Relaxed structures from a DFT study of HF adsorbed on 4H-SiC(000-1), with one H on each top C atom

They can include metastable forms and reference structures, such as a clean host or a free molecule. Learned potentials proposed many of the starting structures, and made any amorphous part.

A slab (C48FH25Si48), relaxed in r2SCAN+rVV10 with the first 36 atoms held:
122
Lattice="10.6518 0 0 -5.3259 9.2248 0 0 0 28" pbc="T T F"
H 0 0 5
H 5.326 0 5
H 2.663 1.537 5
H 7.989 1.537 5
H 0 3.075 5
H 5.326 3.075 5
H -2.663 4.612 5
H 2.663 4.612 5
H 0 6.15 5
H 5.326 6.15 5
H -2.663 7.687 5
H 2.663 7.687 5
Si 0 0 6.491
Si 5.326 0 6.491
Si 2.663 1.537 6.491
Si 7.989 1.537 6.491
Si 0 3.075 6.491
Si 5.326 3.075 6.491
Si -2.663 4.612 6.491
Si 2.663 4.612 6.491
Si 0 6.15 6.491
Si 5.326 6.15 6.491
Si -2.663 7.687 6.491
Si 2.663 7.687 6.491
C 3.551 0 7.114
C 8.877 0 7.114
C 0.888 1.537 7.114
C 6.213 1.537 7.114
C -1.775 3.075 7.114
C 3.551 3.075 7.114
C 0.888 4.612 7.114
C 6.213 4.612 7.114
C -1.775 6.15 7.114
C 3.551 6.15 7.114
C -4.438 7.687 7.114
C 0.888 7.687 7.114
Si 3.551 0 9.005
Si 8.877 0 9.004
Si 0.888 1.538 9.005
Si 6.213 1.537 9.005
Si -1.775 3.075 9.005
Si 3.551 3.075 9.004
Si 0.888 4.612 9.005
Si 6.214 4.612 9.005
Si -1.775 6.15 9.005
Si 3.551 6.15 9.005
Si -4.438 7.687 9.005
Si 0.888 7.687 9.005
C 0 0 9.639
C 5.326 -0.001 9.64
C 2.663 1.538 9.639
C 7.989 1.537 9.639
C 0 3.075 9.64
C 5.326 3.075 9.639
C -2.663 4.613 9.64
C 2.663 4.612 9.639
C 0 6.15 9.64
C 5.327 6.15 9.64
C -2.663 7.687 9.64
C 2.663 7.687 9.639
Si -0.001 0 11.521
Si 5.326 0 11.524
Si 2.663 1.538 11.521
Si 7.989 1.537 11.521
Si 0 3.075 11.524
Si 5.325 3.075 11.521
Si -2.663 4.612 11.524
Si 2.664 4.612 11.521
Si 0 6.15 11.524
Si 5.326 6.15 11.524
Si -2.663 7.687 11.524
Si 2.664 7.688 11.521
C 1.775 0.001 12.149
C 7.101 3.074 12.149
C 1.776 6.15 12.149
C 7.101 0 12.153
C -0.888 1.537 12.153
C 4.438 1.537 12.153
C 1.775 3.075 12.153
C -0.888 4.613 12.157
C 4.438 4.612 12.153
C -3.55 6.15 12.157
C -0.888 7.687 12.157
C 4.438 7.687 12.153
Si 1.774 0.003 14.037
Si 7.102 0.001 14.045
Si -0.887 1.536 14.044
Si 4.438 1.538 14.045
Si 1.776 3.074 14.044
Si 7.1 3.072 14.037
Si -0.884 4.607 14.048
Si 4.437 4.612 14.045
Si 1.779 6.15 14.037
Si 7.095 6.15 14.048
Si -0.885 7.693 14.048
Si 4.438 7.688 14.045
C 0.001 -0.001 14.639
C 5.327 0.002 14.643
C 2.663 1.536 14.639
C 7.989 1.539 14.639
C 0.002 3.072 14.643
C 5.327 3.076 14.639
C 2.662 4.613 14.639
C 7.987 4.61 14.643
C 5.323 6.15 14.643
C 0.003 6.15 14.643
C -2.664 7.689 14.643
C 2.662 7.687 14.639
H 0.005 0 15.74
H 5.328 0.003 15.744
H 2.661 1.533 15.74
H 7.987 1.542 15.74
H 0.002 3.071 15.744
H 5.331 3.075 15.74
H 2.66 4.617 15.74
H 7.953 4.553 15.743
H 5.323 6.15 15.744
H 0.069 6.151 15.743
H -2.696 7.745 15.743
H 2.66 7.683 15.74
H -1.772 6.143 16.561
F -1.775 6.148 17.49

A slab (C48FH25Si48), relaxed in r2SCAN+rVV10 with the first 36 atoms held:
122
Lattice="10.6518 0 0 -5.3259 9.2248 0 0 0 28" pbc="T T F"
H 0 0 5
H 5.326 0 5
H 2.663 1.537 5
H 7.989 1.537 5
H 0 3.075 5
H 5.326 3.075 5
H -2.663 4.612 5
H 2.663 4.612 5
H 0 6.15 5
H 5.326 6.15 5
H -2.663 7.687 5
H 2.663 7.687 5
Si 0 0 6.491
Si 5.326 0 6.491
Si 2.663 1.537 6.491
Si 7.989 1.537 6.491
Si 0 3.075 6.491
Si 5.326 3.075 6.491
Si -2.663 4.612 6.491
Si 2.663 4.612 6.491
Si 0 6.15 6.491
Si 5.326 6.15 6.491
Si -2.663 7.687 6.491
Si 2.663 7.687 6.491
C 3.551 0 7.114
C 8.877 0 7.114
C 0.888 1.537 7.114
C 6.213 1.537 7.114
C -1.775 3.075 7.114
C 3.551 3.075 7.114
C 0.888 4.612 7.114
C 6.213 4.612 7.114
C -1.775 6.15 7.114
C 3.551 6.15 7.114
C -4.438 7.687 7.114
C 0.888 7.687 7.114
Si 3.551 0 9.005
Si 8.877 0 9.005
Si 0.888 1.537 9.005
Si 6.214 1.537 9.005
Si -1.775 3.075 9.005
Si 3.551 3.075 9.005
Si 0.888 4.612 9.005
Si 6.214 4.612 9.006
Si -1.775 6.15 9.005
Si 3.551 6.15 9.005
Si -4.438 7.687 9.005
Si 0.888 7.687 9.005
C 0 -0.001 9.639
C 5.326 0 9.639
C 2.663 1.537 9.639
C 7.989 1.537 9.639
C 0 3.075 9.64
C 5.326 3.075 9.64
C -2.662 4.612 9.641
C 2.663 4.612 9.639
C 0 6.149 9.64
C 5.326 6.149 9.64
C -2.663 7.687 9.639
C 2.663 7.687 9.639
Si 5.327 0 11.521
Si 2.664 1.536 11.523
Si 7.988 1.537 11.522
Si 0.001 3.074 11.523
Si 5.326 3.075 11.523
Si -2.663 4.612 11.525
Si 2.664 4.612 11.523
Si 5.327 6.149 11.523
Si 0.001 6.15 11.523
Si -2.664 7.687 11.522
Si 2.664 7.688 11.523
Si -5.325 9.223 11.521
C -0.888 1.537 12.149
C -0.888 7.688 12.149
C 1.776 -0.001 12.153
C 7.101 0 12.152
C 4.439 1.537 12.153
C 1.776 3.075 12.154
C 7.102 3.075 12.154
C -0.885 4.612 12.159
C 4.438 4.612 12.153
C -3.55 6.149 12.154
C 1.776 6.15 12.153
C 4.439 7.687 12.153
Si 7.101 0 14.044
Si 4.439 1.537 14.045
Si 9.761 1.533 14.036
Si 1.78 3.073 14.044
Si 7.101 3.075 14.047
Si -0.893 4.612 14.049
Si 4.439 4.612 14.045
Si -3.551 6.15 14.047
Si 1.779 6.152 14.043
Si -0.89 7.691 14.037
Si 4.439 7.687 14.044
Si -3.55 9.224 14.044
C 0 0.001 14.638
C 2.664 1.536 14.641
C 7.99 1.537 14.639
C 0.001 3.07 14.642
C 5.325 3.075 14.641
C 2.662 4.612 14.642
C 7.987 4.612 14.647
C 5.325 6.15 14.641
C 0.001 6.154 14.643
C -2.662 7.687 14.64
C 2.664 7.688 14.641
C 0 9.223 14.639
H -0.003 0.003 15.739
H 2.665 1.536 15.742
H 7.995 1.537 15.74
H 0.003 2.984 15.74
H 5.325 3.075 15.742
H 2.67 4.612 15.743
H 7.986 4.612 15.748
H 5.325 6.149 15.742
H 0.003 6.238 15.741
H -2.657 7.687 15.741
H 2.664 7.688 15.742
H -0.002 9.22 15.74
H -0.107 4.601 16.734
F -0.293 4.601 17.643

A slab (C48FH25Si48), relaxed in r2SCAN+rVV10 with the first 36 atoms held:
122
Lattice="10.6518 0 0 -5.3259 9.2248 0 0 0 28" pbc="T T F"
H 0 0 5
H 5.326 0 5
H 2.663 1.537 5
H 7.989 1.537 5
H 0 3.075 5
H 5.326 3.075 5
H -2.663 4.612 5
H 2.663 4.612 5
H 0 6.15 5
H 5.326 6.15 5
H -2.663 7.687 5
H 2.663 7.687 5
Si 0 0 6.491
Si 5.326 0 6.491
Si 2.663 1.537 6.491
Si 7.989 1.537 6.491
Si 0 3.075 6.491
Si 5.326 3.075 6.491
Si -2.663 4.612 6.491
Si 2.663 4.612 6.491
Si 0 6.15 6.491
Si 5.326 6.15 6.491
Si -2.663 7.687 6.491
Si 2.663 7.687 6.491
C 3.551 0 7.114
C 8.877 0 7.114
C 0.888 1.537 7.114
C 6.213 1.537 7.114
C -1.775 3.075 7.114
C 3.551 3.075 7.114
C 0.888 4.612 7.114
C 6.213 4.612 7.114
C -1.775 6.15 7.114
C 3.551 6.15 7.114
C -4.438 7.687 7.114
C 0.888 7.687 7.114
Si 3.551 0 9.004
Si 8.877 0 9.005
Si 0.888 1.537 9.005
Si 6.214 1.537 9.005
Si -1.775 3.075 9.005
Si 3.551 3.075 9.005
Si 0.888 4.612 9.005
Si 6.214 4.612 9.005
Si -1.775 6.15 9.005
Si 3.551 6.15 9.004
Si -4.438 7.688 9.005
Si 0.888 7.687 9.005
C 0 0 9.64
C 5.326 0 9.639
C 2.663 1.537 9.639
C 7.989 1.538 9.64
C 0 3.075 9.64
C 5.327 3.075 9.64
C -2.663 4.612 9.64
C 2.663 4.613 9.639
C 0 6.149 9.64
C 5.326 6.15 9.639
C -2.663 7.688 9.639
C 2.663 7.687 9.639
Si 0 0 11.524
Si 5.326 0 11.522
Si 2.664 1.537 11.521
Si 7.989 1.538 11.524
Si 0 3.075 11.524
Si 5.326 3.075 11.524
Si -2.663 4.612 11.524
Si 2.664 4.613 11.521
Si 0.001 6.15 11.524
Si 5.325 6.15 11.521
Si -2.662 7.688 11.521
Si 2.663 7.687 11.522
C 7.101 -0.001 12.149
C 1.777 3.075 12.149
C -3.551 6.151 12.149
C 1.776 0 12.153
C -0.888 1.538 12.157
C 4.439 1.537 12.153
C 7.102 3.075 12.157
C -0.888 4.612 12.157
C 4.439 4.612 12.153
C 1.776 6.15 12.153
C -0.887 7.687 12.153
C 4.438 7.687 12.153
Si 1.776 -0.001 14.045
Si -0.884 1.532 14.048
Si 4.438 1.537 14.045
Si 1.779 3.075 14.037
Si 7.096 3.075 14.048
Si -0.884 4.618 14.048
Si 4.438 4.613 14.045
Si -3.552 6.153 14.037
Si 1.776 6.15 14.045
Si -0.887 7.688 14.045
Si 4.439 7.686 14.045
Si 1.774 9.222 14.037
C 5.327 0.001 14.639
C 2.662 1.538 14.639
C 7.988 1.535 14.643
C 0.003 3.075 14.643
C 5.323 3.075 14.643
C -2.664 4.615 14.643
C 2.662 4.612 14.639
C 5.327 6.149 14.639
C 0.002 6.152 14.643
C -2.662 7.686 14.639
C 2.663 7.689 14.639
C -5.324 9.222 14.643
H 5.331 0 15.74
H 2.66 1.542 15.74
H 7.956 1.48 15.743
H 0.07 3.075 15.742
H 5.323 3.075 15.744
H 2.66 4.608 15.74
H -2.697 4.672 15.742
H 5.331 6.15 15.74
H 0.002 6.153 15.744
H -2.665 7.683 15.74
H 2.661 7.692 15.74
H -5.324 9.222 15.744
H -1.767 3.081 16.562
F -1.763 3.091 17.491
